Relaxed point defects in Cs2GaCu3S4 (Ibam)

Each is one defect in a periodic cell, named by the atoms that it adds and removes. Nearby atoms may have rearranged, and its site needn't be the most stable one. Unless it was free, the lattice is the bulk crystal's, which may come from another functional.

Cu in place of one S atom (Cs12Cu19Ga6S23, charge -3), loosely relaxed in r2SCAN:
60
Lattice="0 11.201 0 8.4591 5.6005 -7.064 -8.4591 5.6005 -7.064" pbc="T T T"
S -1.479 9.655 -12.006
Cu 1.481 13.015 -11.927
S -1.698 15.52 -11.912
S 1.516 18.151 -11.857
Cu 2.786 11.161 -11.131
Cu 3.543 13.438 -10.972
Ga 0.264 11.349 -10.891
Cu -0.324 14.059 -10.862
Cu -2.937 8.549 -10.584
Cu -2.905 13.674 -10.573
Ga 2.775 16.723 -10.565
Ga -3.013 16.827 -10.626
Cu -0.087 16.857 -10.58
Cu -0.131 8.39 -10.486
Cu 2.868 8.693 -10.43
Cu -2.316 11.02 -10.395
S -4.344 9.883 -9.305
S 1.352 15.465 -9.334
S -1.652 18.144 -9.318
S -4.27 15.458 -9.222
S 4.152 18.05 -9.228
S -1.471 12.651 -9.127
S 4.651 12.684 -9.078
S 1.291 9.473 -9.013
Cs 1.514 12.582 -7.465
Cs -4.285 7.106 -7.168
Cs -1.462 9.788 -7.08
Cs 4.087 9.77 -7.092
Cs -1.364 15.369 -7.11
Cs 1.269 6.897 -7.041
Cs 6.901 7.053 -6.964
Cs -7.133 9.846 -7.048
Cs -4.199 12.622 -7.001
Cs 4.26 15.377 -7.038
Cs 7.242 12.614 -6.945
Cs -6.985 15.471 -6.92
S -1.516 6.95 -4.851
S 4.021 7.055 -4.867
S 1.253 9.851 -4.863
S 4.105 12.581 -4.901
S -4.029 4.085 -4.784
S 1.487 4.26 -4.836
S -4.188 9.911 -4.793
S -1.23 12.617 -4.842
Cu 0.049 8.192 -3.571
Cu 0.012 3.037 -3.483
Ga -2.887 5.631 -3.494
Cu -0.049 5.601 -3.523
Ga 2.83 5.645 -3.544
Cu 2.759 8.637 -3.537
Cu -2.706 11.209 -3.488
Cu 2.744 11.225 -3.495
Ga 0.033 11.252 -3.514
Cu -2.835 13.717 -3.455
Cu 2.723 13.842 -3.53
Cu -2.581 8.647 -3.448
S -1.528 4.214 -2.191
S 1.489 6.975 -2.2
S -1.191 9.885 -2.132
S 1.281 12.622 -2.142

Cu in place of one S atom (Cs12Cu19Ga6S23, charge -2, atomic moments summing to 0.5 μB), loosely relaxed in r2SCAN:
60
Lattice="0 11.201 0 8.4591 5.6005 -7.064 -8.4591 5.6005 -7.064" pbc="T T T"
S -1.475 9.692 -11.976
S -1.642 15.486 -11.915
S 1.506 18.166 -11.862
Cu 1.43 12.941 -11.791
Cu 2.864 11.195 -11.099
Cu 3.516 13.506 -10.97
Ga 0.113 11.324 -10.825
Cu -2.941 8.513 -10.605
Cu -0.353 14.096 -10.607
Ga 2.768 16.717 -10.58
Ga -2.958 16.789 -10.623
Cu -0.076 16.849 -10.572
Cu -0.141 19.496 -10.565
Cu 2.832 8.687 -10.501
Cu -2.964 13.63 -10.529
Cu -2.429 10.997 -10.336
S 1.355 15.399 -9.367
S -4.35 9.879 -9.315
S -1.629 18.133 -9.306
S 1.218 9.693 -9.229
S -4.239 15.447 -9.246
S 4.1 18.091 -9.246
S -1.519 12.633 -9.079
S 4.633 12.657 -9.119
Cs 1.492 12.614 -7.345
Cs -4.276 7.078 -7.155
Cs 1.273 6.988 -7.14
Cs -1.475 9.79 -7.063
Cs 4.091 9.783 -7.131
Cs -1.352 15.383 -7.073
Cs 4.272 15.378 -7.07
Cs -7.114 9.808 -7.026
Cs -4.217 12.636 -6.983
Cs 7.224 12.616 -6.97
Cs 6.928 7.041 -6.946
Cs -6.977 15.461 -6.936
S 1.508 4.261 -4.868
S -1.486 6.961 -4.853
S 4.016 7.055 -4.896
S 1.261 9.861 -4.87
S 4.183 12.553 -4.899
S -4.015 4.122 -4.792
S -4.189 9.926 -4.805
S -1.241 12.62 -4.832
Ga 2.831 5.647 -3.567
Cu 0.07 8.199 -3.572
Cu 2.758 13.828 -3.557
Cu 0.053 3.037 -3.509
Ga -2.813 5.614 -3.484
Cu -0.023 5.597 -3.529
Cu 2.758 8.629 -3.544
Cu -2.721 11.219 -3.488
Cu 2.768 11.216 -3.518
Ga 0.034 11.256 -3.513
Cu -2.835 13.726 -3.453
Cu -2.573 8.635 -3.448
S -1.492 4.188 -2.185
S 1.498 6.962 -2.202
S 1.312 12.617 -2.16
S -1.205 9.902 -2.135

Cu in place of one S atom (Cs12Cu19Ga6S23, charge -4, atomic moments summing to 0.7 μB), loosely relaxed in r2SCAN:
60
Lattice="0 11.201 0 8.4591 5.6005 -7.064 -8.4591 5.6005 -7.064" pbc="T T T"
S -1.294 9.81 -11.894
S -1.742 15.466 -11.874
S 1.372 17.992 -11.883
Cu 1.377 12.687 -11.673
Ga 1.057 10.509 -10.943
Cu -0.88 11.894 -10.865
Cu 3.489 13.407 -10.923
Cu -2.835 13.655 -10.598
Cu -0.11 14.172 -10.611
Cu -0.185 16.762 -10.605
Ga -3.052 16.857 -10.632
Cu -0.055 19.379 -10.567
Cu 2.896 8.612 -10.453
Ga 2.719 16.709 -10.517
Cu -2.629 8.868 -10.373
S -4.461 9.702 -9.359
S -1.692 18.176 -9.308
S -4.312 15.509 -9.24
S 1.289 15.53 -9.217
S 4.111 18.046 -9.23
S 1.284 9.35 -8.963
S -1.557 12.829 -8.939
S 4.571 13.061 -8.791
Cs 1.429 12.636 -7.414
Cs -4.329 12.329 -7.265
Cs -4.291 7.113 -7.232
Cs -6.989 15.245 -7.204
Cs 4.094 9.836 -7.109
Cs -1.518 9.884 -7.107
Cs 6.874 7.083 -7.045
Cs -7.238 9.708 -6.991
Cs 1.265 6.895 -6.914
Cs 7.14 12.626 -6.921
Cs -1.511 15.461 -6.943
Cs 4.293 15.522 -6.763
S -4.257 14.711 -5.189
S -1.479 7.179 -4.894
S 1.252 9.891 -4.883
S 4.1 12.549 -4.934
S 1.409 4.229 -4.83
S 3.99 7.095 -4.803
S -4.316 9.856 -4.767
S -1.289 12.587 -4.828
Cu -5.189 5.428 -4.511
Ga 2.8 5.584 -3.553
Cu 0.089 8.245 -3.554
Cu 2.738 8.649 -3.571
Cu 2.645 13.789 -3.564
Cu -0.08 3.129 -3.454
Cu -2.805 11.247 -3.526
Cu 2.708 11.239 -3.525
Ga -0.001 11.268 -3.524
Cu -2.854 13.905 -3.531
Cu -0.489 5.697 -3.436
Ga -3.191 5.97 -3.435
Cu -2.608 8.62 -3.364
S -1.651 4.213 -2.158
S 1.386 6.863 -2.24
S -1.239 9.948 -2.138
S 1.232 12.616 -2.133

Cu in place of one Ga atom (Cs12Cu19Ga5S24, charge -2), relaxed in r2SCAN:
60
Lattice="0 11.201 0 8.4591 5.6005 -7.064 -8.4591 5.6005 -7.064" pbc="T T T"
S -1.372 9.766 -12.012
S 1.375 12.673 -11.991
S -1.532 15.444 -11.879
S 1.523 18.183 -11.872
Cu 2.915 13.75 -10.666
Cu -0.039 8.407 -10.593
Cu -2.814 8.633 -10.629
Cu -2.529 11.189 -10.574
Cu 0.001 11.201 -10.596
Cu 2.508 11.203 -10.593
Cu -2.819 13.752 -10.564
Cu -0.045 13.994 -10.606
Ga -2.871 16.798 -10.595
Cu 0.017 16.799 -10.595
Ga 2.835 16.8 -10.595
Cu 2.91 8.652 -10.531
S -4.349 9.797 -9.301
S 4.369 12.576 -9.286
S 1.524 15.419 -9.318
S -4.201 15.467 -9.251
S 4.186 18.105 -9.251
S -1.535 18.156 -9.313
S 1.375 9.731 -9.201
S -1.37 12.639 -9.175
Cs -1.459 9.802 -7.186
Cs 1.463 12.598 -7.195
Cs 1.319 7.016 -7.11
Cs 4.153 9.755 -7.081
Cs -4.148 12.651 -7.082
Cs -1.313 15.381 -7.115
Cs -4.309 7.049 -7.046
Cs -7.139 9.779 -7.016
Cs 7.144 12.619 -7.013
Cs 4.31 15.349 -7.046
Cs 7.001 7 -6.938
Cs -6.994 15.41 -6.935
S 1.524 4.252 -4.864
S -1.504 6.981 -4.857
S 1.268 9.835 -4.866
S -4.271 9.898 -4.878
S 4.261 12.533 -4.874
S -1.278 12.603 -4.858
S -4.09 4.224 -4.842
S 4.106 7.009 -4.832
Cu 0.047 3.028 -3.527
Ga -2.819 5.599 -3.531
Cu -0.02 5.6 -3.532
Ga 2.861 5.601 -3.534
Cu 0.048 8.173 -3.538
Cu -2.856 8.621 -3.524
Cu 2.776 8.619 -3.53
Cu -2.739 11.2 -3.53
Ga -0.015 11.202 -3.531
Cu 2.783 11.201 -3.531
Cu -2.856 13.779 -3.54
Cu 2.776 13.782 -3.537
S -1.504 4.218 -2.206
S 1.523 6.947 -2.201
S -1.279 9.799 -2.205
S 1.269 12.569 -2.197

Cu in place of one Ga atom (Cs12Cu19Ga5S24, charge -1, atomic moments summing to 0.9 μB), relaxed in r2SCAN:
60
Lattice="0 11.201 0 8.4591 5.6005 -7.064 -8.4591 5.6005 -7.064" pbc="T T T"
S -1.359 9.805 -11.967
S 1.366 12.626 -11.953
S -1.518 15.429 -11.878
S 1.509 18.199 -11.873
Cu -2.843 8.627 -10.664
Cu 2.924 13.759 -10.694
Cu -0.033 8.409 -10.594
Cu -2.634 11.182 -10.571
Cu 0.012 11.201 -10.596
Cu 2.629 11.205 -10.59
Cu -0.035 13.992 -10.599
Ga -2.841 16.798 -10.596
Cu 0.018 16.801 -10.596
Ga 2.809 16.801 -10.596
Cu 2.922 8.645 -10.501
Cu -2.847 13.756 -10.534
S -4.337 9.817 -9.298
S 4.354 12.561 -9.288
S 1.508 15.402 -9.319
S -4.168 15.455 -9.264
S 4.156 18.118 -9.26
S -1.519 18.173 -9.315
S 1.368 9.772 -9.237
S -1.363 12.601 -9.221
Cs 1.469 12.601 -7.155
Cs -4.3 7.044 -7.064
Cs 1.318 7.022 -7.096
Cs -1.466 9.797 -7.15
Cs 4.159 9.757 -7.064
Cs -4.155 12.646 -7.064
Cs -1.316 15.378 -7.1
Cs 4.304 15.356 -7.064
Cs 6.99 7.003 -6.974
Cs -7.141 9.778 -7.032
Cs 7.143 12.623 -7.03
Cs -6.987 15.402 -6.974
S 1.523 4.245 -4.863
S -1.504 6.986 -4.858
S 1.281 9.84 -4.86
S -4.303 9.881 -4.868
S 4.294 12.547 -4.863
S -1.291 12.596 -4.853
S -4.103 4.239 -4.84
S 4.116 6.99 -4.833
Cu 0.044 3.026 -3.524
Ga -2.799 5.599 -3.532
Cu -0.02 5.6 -3.531
Ga 2.838 5.602 -3.534
Cu 0.045 8.177 -3.539
Cu -2.851 8.622 -3.528
Cu 2.78 8.62 -3.522
Cu -2.764 11.2 -3.531
Ga -0.015 11.202 -3.531
Cu 2.799 11.201 -3.53
Cu -2.852 13.778 -3.536
Cu 2.78 13.781 -3.545
S -1.505 4.214 -2.205
S 1.522 6.955 -2.201
S -1.291 9.807 -2.209
S 1.281 12.565 -2.203

Ga in place of one S atom (Cs12Cu18Ga7S23, charge +1), loosely relaxed in r2SCAN:
60
Lattice="0 11.201 0 8.4591 5.6005 -7.064 -8.4591 5.6005 -7.064" pbc="T T T"
S -1.621 15.522 -11.979
S -1.237 9.819 -11.912
S 1.501 18.18 -11.929
Ga 1.345 13.046 -11.681
Cu 2.687 11.284 -10.713
Cu -0.03 16.883 -10.708
Cu -2.792 8.604 -10.626
Cu -2.744 11.2 -10.615
Cu -2.901 13.779 -10.585
Ga -2.917 16.818 -10.602
Ga 2.794 16.826 -10.643
Cu -0.096 19.408 -10.553
Cu 2.887 8.698 -10.452
Ga 0.326 10.899 -10.529
Cu -0.309 14.383 -10.541
Cu 3.335 13.97 -10.429
S -1.119 12.545 -9.491
S 1.543 15.303 -9.394
S -4.282 9.852 -9.301
S -4.152 15.381 -9.281
S -1.554 18.085 -9.281
S 4.119 18.091 -9.276
S 4.188 12.347 -9.241
S 1.26 9.439 -9.027
Cs -7.15 9.883 -7.19
Cs -4.301 7.052 -7.14
Cs -1.49 9.791 -7.126
Cs -4.128 12.621 -7.082
Cs 1.468 12.588 -7.071
Cs 7.08 12.647 -7.08
Cs -1.358 15.337 -7.055
Cs -6.971 15.352 -7.077
Cs 1.296 6.85 -6.996
Cs 6.94 7.051 -7.036
Cs 4.081 9.7 -7.008
Cs 4.323 15.349 -7.031
S 4.121 6.947 -4.856
S -4.301 9.84 -4.888
S 1.506 4.212 -4.826
S -4.214 4.267 -4.833
S -1.562 6.976 -4.833
S 1.266 9.855 -4.849
S -1.316 12.614 -4.835
S 4.269 12.612 -4.839
Cu -2.554 8.807 -3.778
Cu 0.069 8.188 -3.592
Cu 0.02 3.014 -3.509
Ga -2.827 5.576 -3.525
Cu -0.032 5.602 -3.53
Ga 2.836 5.585 -3.538
Cu 2.76 8.615 -3.532
Ga -0.008 11.23 -3.518
Cu 2.804 11.199 -3.513
Cu -2.744 11.297 -3.489
Cu -2.898 13.844 -3.485
Cu 2.752 13.79 -3.523
S -1.537 4.205 -2.214
S 1.511 6.96 -2.241
S -1.292 9.844 -2.184
S 1.291 12.565 -2.167

Ga in place of one S atom (Cs12Cu18Ga7S23, charge +3), loosely relaxed in r2SCAN:
60
Lattice="0 11.201 0 8.4591 5.6005 -7.064 -8.4591 5.6005 -7.064" pbc="T T T"
S -1.566 15.506 -12.023
S 1.497 18.176 -11.958
S -1.274 9.844 -11.949
Ga 1.522 13.145 -11.202
Cu -0.064 16.894 -10.773
Cu -2.837 8.626 -10.67
Ga 2.77 16.788 -10.688
Cu 2.935 8.497 -10.63
Cu -2.87 11.193 -10.598
Ga -2.861 16.823 -10.624
Cu -0.116 19.405 -10.607
Ga -0.049 11.038 -10.506
Cu 2.675 11.064 -10.457
Cu -3.006 13.762 -10.532
Cu 3.656 13.932 -10.488
Cu -0.445 14.399 -10.449
S 1.507 15.183 -9.489
S -1.299 12.579 -9.364
S 1.285 9.686 -9.279
S -4.291 9.843 -9.293
S -4.115 15.415 -9.304
S -1.496 18.119 -9.298
S 4.035 18.087 -9.293
S 4.19 12.307 -9.184
Cs -4.28 7.05 -7.158
Cs -7.143 9.829 -7.172
Cs 7.092 12.649 -7.151
Cs 6.951 7.047 -7.058
Cs -1.476 9.79 -7.11
Cs -4.149 12.646 -7.061
Cs -6.966 15.361 -7.132
Cs 4.291 15.355 -7.057
Cs 1.291 6.953 -7.046
Cs 4.094 9.687 -6.994
Cs 1.458 12.609 -6.964
Cs -1.363 15.365 -6.991
S -4.288 4.344 -4.86
S 4.112 6.94 -4.884
S -4.26 9.854 -4.9
S 1.514 4.216 -4.849
S -1.542 6.955 -4.823
S 1.287 9.861 -4.838
S -1.339 12.599 -4.825
S 4.33 12.625 -4.847
Cu -2.36 8.801 -3.8
Cu -0.003 5.584 -3.559
Cu 0.145 8.174 -3.61
Cu 0.041 3.013 -3.502
Ga -2.834 5.553 -3.537
Ga 2.822 5.581 -3.548
Cu 2.77 8.618 -3.522
Cu -2.795 11.238 -3.517
Ga 0.006 11.249 -3.512
Cu 2.821 11.209 -3.525
Cu 2.779 13.785 -3.542
Cu -2.831 13.755 -3.407
S -1.558 4.182 -2.239
S 1.521 6.943 -2.232
S -1.291 9.905 -2.164
S 1.316 12.59 -2.181

Ga in place of one S atom (Cs12Cu18Ga7S23, charge -1), loosely relaxed in r2SCAN:
60
Lattice="0 11.201 0 8.4591 5.6005 -7.064 -8.4591 5.6005 -7.064" pbc="T T T"
S -1.618 15.566 -12.03
S -1.29 9.751 -11.924
Ga 1.338 13.018 -11.87
S 1.515 18.18 -11.919
Cu 2.89 11.425 -10.967
Cu 3.275 13.833 -10.694
Cu -0.522 14.099 -10.713
Cu -0.005 16.75 -10.705
Ga 2.807 16.762 -10.676
Cu -2.785 8.496 -10.619
Ga 0.285 11.152 -10.618
Ga -2.928 16.774 -10.643
Cu -0.052 19.364 -10.576
Cu 2.849 8.823 -10.428
Cu -2.384 10.999 -10.354
Cu -3.077 13.531 -10.411
S 1.479 15.18 -9.599
S -4.3 9.852 -9.357
S -4.208 15.408 -9.291
S -1.566 18.057 -9.307
S 4.076 18.067 -9.263
S 4.501 12.581 -9.199
S 1.182 9.548 -9.092
S -1.44 12.632 -9.126
Cs -7.118 9.879 -7.17
Cs 1.486 12.604 -7.223
Cs 1.279 6.86 -7.113
Cs -4.264 7.101 -7.144
Cs -1.493 9.777 -7.06
Cs 4.082 9.777 -7.091
Cs -1.368 15.358 -7.084
Cs 6.885 7.049 -7.002
Cs -4.193 12.643 -7.013
Cs 7.189 12.673 -7.041
Cs 4.33 15.349 -7.046
Cs -6.951 15.452 -6.995
S 1.515 4.226 -4.877
S -1.497 6.961 -4.868
S 4.023 7.035 -4.916
S -4.16 9.941 -4.889
S 1.249 9.882 -4.88
S 4.231 12.588 -4.878
S -4.114 4.225 -4.785
S -1.287 12.645 -4.824
Cu -0.009 5.599 -3.565
Ga 2.855 5.615 -3.586
Cu 0.041 8.208 -3.583
Cu 2.72 8.623 -3.566
Cu 0.058 3.027 -3.533
Ga -2.766 5.605 -3.496
Cu -2.664 8.637 -3.508
Cu -2.721 11.245 -3.498
Cu 2.787 11.205 -3.536
Ga 0 11.251 -3.522
Cu 2.753 13.8 -3.542
Cu -2.911 13.775 -3.449
S 1.51 6.963 -2.251
S -1.499 4.184 -2.206
S -1.243 9.86 -2.167
S 1.298 12.586 -2.17

Ga in place of one S atom (Cs12Cu18Ga7S23, charge -3), loosely relaxed in r2SCAN:
60
Lattice="0 11.201 0 8.4591 5.6005 -7.064 -8.4591 5.6005 -7.064" pbc="T T T"
Ga 1.517 12.717 -12.326
S -1.468 9.633 -12.016
S 1.525 18.141 -11.854
S -1.585 15.406 -11.771
Ga -0.151 12.064 -10.831
Cu 0.849 14.406 -10.77
Cu -2.95 8.473 -10.671
Cu -2.686 13.602 -10.697
Cu -0.079 8.448 -10.557
Cu 2.907 8.613 -10.557
Cu 1.996 10.982 -10.647
Cu 3.056 13.23 -10.595
Ga -2.96 16.757 -10.593
Ga 2.849 16.773 -10.557
Cu -0.031 16.862 -10.566
Cu -2.351 10.923 -10.412
S -4.352 9.834 -9.354
S -1.62 18.148 -9.334
S 4.25 18.096 -9.268
S -4.297 15.477 -9.217
S 1.371 9.496 -9.083
S 4.601 12.635 -9.106
S 1.477 15.72 -9.071
S -1.606 12.512 -8.999
Cs 1.474 12.587 -7.327
Cs -7.116 9.875 -7.183
Cs 6.949 7.009 -7.104
Cs -4.229 7.062 -7.143
Cs -1.474 9.721 -7.083
Cs 4.155 9.744 -7.11
Cs -1.367 15.394 -7.126
Cs -4.249 12.658 -6.985
Cs -7.041 15.314 -7.017
Cs 4.318 15.381 -7.039
Cs 1.291 7.062 -6.947
Cs 7.186 12.545 -6.902
S 1.523 4.269 -4.887
S -1.536 6.947 -4.857
S 4.079 7.075 -4.857
S 1.255 9.847 -4.894
S 4.185 12.496 -4.934
S -1.235 12.624 -4.913
S -4.073 4.187 -4.805
S -4.225 9.93 -4.841
Cu 0.041 3.037 -3.563
Ga 2.862 5.643 -3.58
Cu -0.011 8.197 -3.565
Cu 2.767 8.641 -3.561
Cu -2.692 11.215 -3.569
Ga 0.007 11.235 -3.563
Cu -2.841 13.769 -3.596
Cu 2.77 13.807 -3.605
Ga -2.864 5.598 -3.493
Cu -0.045 5.606 -3.544
Cu -2.877 8.618 -3.523
Cu 2.758 11.212 -3.536
S 1.499 6.971 -2.26
S -1.483 4.208 -2.22
S -1.241 9.817 -2.235
S 1.275 12.604 -2.241

Ga in place of one S atom (Cs12Cu18Ga7S23, charge +2, atomic moments summing to 0.7 μB), relaxed in r2SCAN:
60
Lattice="0 11.201 0 8.4591 5.6005 -7.064 -8.4591 5.6005 -7.064" pbc="T T T"
S -1.569 15.492 -11.984
S -1.26 9.821 -11.922
S 1.507 18.171 -11.937
Ga 1.451 13.04 -11.543
Cu -0.058 16.905 -10.763
Ga 2.794 16.805 -10.653
Cu -2.824 8.606 -10.634
Cu -2.796 11.196 -10.618
Cu -2.93 13.776 -10.566
Ga -2.878 16.811 -10.611
Cu -0.098 19.419 -10.558
Cu 2.902 8.532 -10.55
Ga 0.122 10.996 -10.538
Cu 2.619 11.1 -10.502
Cu -0.309 14.398 -10.467
Cu 3.419 13.978 -10.429
S -1.207 12.564 -9.421
S 1.553 15.259 -9.413
S -4.284 9.855 -9.297
S -4.128 15.395 -9.296
S -1.523 18.108 -9.285
S 4.095 18.084 -9.273
S 1.306 9.58 -9.17
S 4.154 12.325 -9.225
Cs -7.139 9.863 -7.189
Cs -4.286 7.048 -7.15
Cs 6.954 7.043 -7.057
Cs -1.473 9.795 -7.117
Cs -4.13 12.633 -7.078
Cs 7.079 12.64 -7.123
Cs -6.965 15.348 -7.111
Cs 1.3 6.913 -7.019
Cs 4.101 9.698 -7.001
Cs 1.458 12.605 -7.01
Cs -1.362 15.363 -7.008
Cs 4.314 15.352 -7.035
S 4.125 6.949 -4.875
S -4.278 9.844 -4.889
S 1.513 4.221 -4.835
S -4.256 4.294 -4.841
S -1.561 6.974 -4.827
S 1.275 9.857 -4.848
S -1.327 12.615 -4.828
S 4.31 12.608 -4.843
Cu -2.507 8.81 -3.789
Cu 0.079 8.188 -3.589
Cu 0.024 3.02 -3.511
Ga -2.85 5.578 -3.539
Cu -0.022 5.599 -3.532
Ga 2.836 5.592 -3.546
Cu 2.763 8.62 -3.526
Ga -0.005 11.236 -3.518
Cu 2.811 11.201 -3.544
Cu -2.756 11.288 -3.489
Cu -2.883 13.831 -3.477
Cu 2.765 13.782 -3.545
S -1.556 4.212 -2.231
S 1.52 6.96 -2.24
S -1.288 9.856 -2.18
S 1.302 12.577 -2.182

Ga in place of one S atom (Cs12Cu18Ga7S23, charge -2, atomic moments summing to 0.5 μB), relaxed in r2SCAN:
60
Lattice="0 11.201 0 8.4591 5.6005 -7.064 -8.4591 5.6005 -7.064" pbc="T T T"
Ga 1.365 12.993 -11.963
S -1.36 9.694 -11.949
S -1.521 15.461 -11.877
S 1.531 18.19 -11.855
Cu 2.791 11.226 -11.262
Ga 0.352 11.07 -10.883
Cu -0.642 13.594 -10.808
Cu 3.343 13.598 -10.806
Cu -2.879 8.526 -10.593
Cu 0.022 16.653 -10.578
Ga -2.899 16.754 -10.634
Cu 2.855 8.771 -10.45
Ga 2.825 16.815 -10.529
Cu -0.064 19.3 -10.54
Cu -2.275 11.008 -10.354
Cu -3.196 13.509 -10.36
S -4.343 9.867 -9.352
S -4.245 15.445 -9.285
S -1.631 18.121 -9.294
S 4.175 18.206 -9.254
S 1.164 9.611 -9.158
S 1.532 15.571 -9.194
S 4.601 12.669 -9.137
S -1.652 12.641 -8.98
Cs 1.467 12.624 -7.431
Cs -4.303 7.094 -7.164
Cs 1.263 7.011 -7.059
Cs -1.526 9.778 -7.056
Cs 4.111 9.802 -7.094
Cs -7.103 9.89 -7.132
Cs -6.976 15.373 -7.116
Cs -1.341 15.401 -7.118
Cs 6.922 7.031 -7.021
Cs 4.315 15.4 -7.043
Cs 7.208 12.623 -6.948
Cs -4.233 12.653 -6.912
S 1.502 4.234 -4.888
S -1.505 6.982 -4.863
S 3.993 7.053 -4.934
S 1.253 9.897 -4.909
S 4.25 12.55 -4.909
S -1.258 12.644 -4.875
S -4.022 4.21 -4.785
S -4.219 9.936 -4.79
Cu -0.013 5.619 -3.56
Ga 2.837 5.625 -3.602
Cu 0.025 8.235 -3.575
Cu 2.704 8.636 -3.581
Cu 2.787 11.225 -3.567
Ga 0.023 11.277 -3.556
Cu 2.801 13.815 -3.569
Cu 0.034 3.048 -3.529
Ga -2.791 5.649 -3.472
Cu -2.653 8.665 -3.493
Cu -2.724 11.257 -3.512
Cu -2.747 13.792 -3.454
S 1.501 6.977 -2.258
S -1.47 4.238 -2.184
S -1.219 9.9 -2.185
S 1.308 12.619 -2.213

Ga in place of one Cu atom (Cs12Cu17Ga7S24, charge +2), relaxed in r2SCAN:
60
Lattice="0 11.201 0 8.4591 5.6005 -7.064 -8.4591 5.6005 -7.064" pbc="T T T"
S -1.28 9.894 -11.928
S -1.364 15.536 -11.928
S 1.522 18.248 -11.929
S 1.252 12.776 -11.831
Cu -3.014 10.993 -10.915
Cu 3.191 13.533 -10.833
Cu -2.814 8.522 -10.575
Cu 2.879 8.535 -10.61
Ga 0.005 11.196 -10.593
Ga -0.002 14.267 -10.589
Ga 2.787 16.808 -10.649
Cu 0.043 17.035 -10.586
Cu -0.058 19.502 -10.597
Ga -2.802 16.797 -10.542
Cu -3.179 13.51 -10.355
Cu 2.97 11.019 -10.307
S -1.249 12.767 -9.353
S -4.312 9.837 -9.309
S 1.278 9.872 -9.271
S -4.085 15.373 -9.293
S 4.064 18.109 -9.274
S -1.521 18.203 -9.25
S 4.382 12.511 -9.218
S 1.37 15.52 -9.246
Cs -7.096 9.816 -7.201
Cs -4.293 7.026 -7.127
Cs 6.943 7.023 -7.135
Cs -1.508 9.813 -7.057
Cs 7.172 12.66 -7.099
Cs 4.297 15.332 -7.125
Cs -6.949 15.408 -7.075
Cs 1.285 7.067 -7.021
Cs 4.164 9.736 -7.023
Cs -4.164 12.622 -6.995
Cs 1.521 12.619 -6.987
Cs -1.363 15.415 -6.925
S 1.517 4.213 -4.863
S 4.089 6.925 -4.925
S 1.297 9.858 -4.853
S -4.14 4.269 -4.827
S -1.516 7.001 -4.844
S -4.384 9.795 -4.834
S 4.394 12.523 -4.848
S -1.331 12.584 -4.836
Ga 2.788 5.585 -3.553
Cu -2.722 8.673 -3.635
Cu 2.83 11.219 -3.564
Cu 2.829 13.782 -3.552
Cu 0.048 3.008 -3.525
Ga -2.762 5.588 -3.519
Cu -0.02 5.598 -3.535
Cu 0.027 8.196 -3.54
Cu -2.793 11.224 -3.496
Ga -0.011 11.219 -3.532
Cu -2.881 13.786 -3.521
Cu 2.691 8.672 -3.421
S -1.503 4.186 -2.217
S 1.53 6.974 -2.224
S -1.298 9.833 -2.211
S 1.326 12.56 -2.223

Ga in place of one Cu atom (Cs12Cu17Ga7S24, charge +1, atomic moments summing to 0.7 μB), relaxed in r2SCAN:
60
Lattice="0 11.201 0 8.4591 5.6005 -7.064 -8.4591 5.6005 -7.064" pbc="T T T"
S -1.299 9.854 -11.92
S 1.486 12.408 -11.926
S -1.584 15.623 -11.938
S 1.518 18.205 -11.89
Cu 3.19 13.577 -10.837
Ga 0.113 14.253 -10.797
Cu -2.901 11.129 -10.721
Cu -2.817 8.597 -10.584
Cu 2.885 8.562 -10.567
Ga 0.06 11.123 -10.617
Cu 2.906 11.074 -10.553
Ga 2.798 16.815 -10.575
Ga -2.913 16.883 -10.573
Cu -0.039 16.903 -10.589
Cu -0.061 19.419 -10.59
Cu -3.092 13.653 -10.422
S -1.205 12.713 -9.441
S 1.306 9.8 -9.254
S -4.33 9.858 -9.281
S -4.125 15.408 -9.274
S 4.128 18.141 -9.258
S -1.571 18.211 -9.255
S 4.374 12.507 -9.221
S 1.41 15.55 -9.201
Cs -4.301 7.019 -7.111
Cs -7.127 9.785 -7.101
Cs -1.503 9.808 -7.068
Cs 7.143 12.67 -7.076
Cs -6.946 15.344 -7.089
Cs 4.299 15.36 -7.094
Cs 6.969 7.039 -7.049
Cs 1.297 7.075 -7.014
Cs 4.139 9.769 -7.043
Cs -4.146 12.616 -7.019
Cs 1.499 12.644 -7.05
Cs -1.342 15.397 -7.02
S 1.487 4.252 -4.854
S 4.099 6.951 -4.891
S -4.067 4.198 -4.831
S -1.526 6.997 -4.839
S -4.377 9.82 -4.817
S 1.296 9.858 -4.846
S -1.304 12.575 -4.849
S 4.268 12.644 -4.841
Cu -2.738 8.647 -3.585
Cu 0.028 3.006 -3.512
Ga -2.775 5.578 -3.506
Cu -0.037 5.605 -3.528
Ga 2.803 5.598 -3.544
Cu 0.027 8.192 -3.534
Cu 2.714 8.653 -3.451
Cu -2.781 11.209 -3.494
Ga -0.009 11.214 -3.523
Cu 2.815 11.227 -3.54
Cu -2.814 13.774 -3.519
Cu 2.725 13.823 -3.533
S -1.489 4.2 -2.188
S 1.52 6.966 -2.215
S -1.297 9.834 -2.201
S 1.295 12.557 -2.187
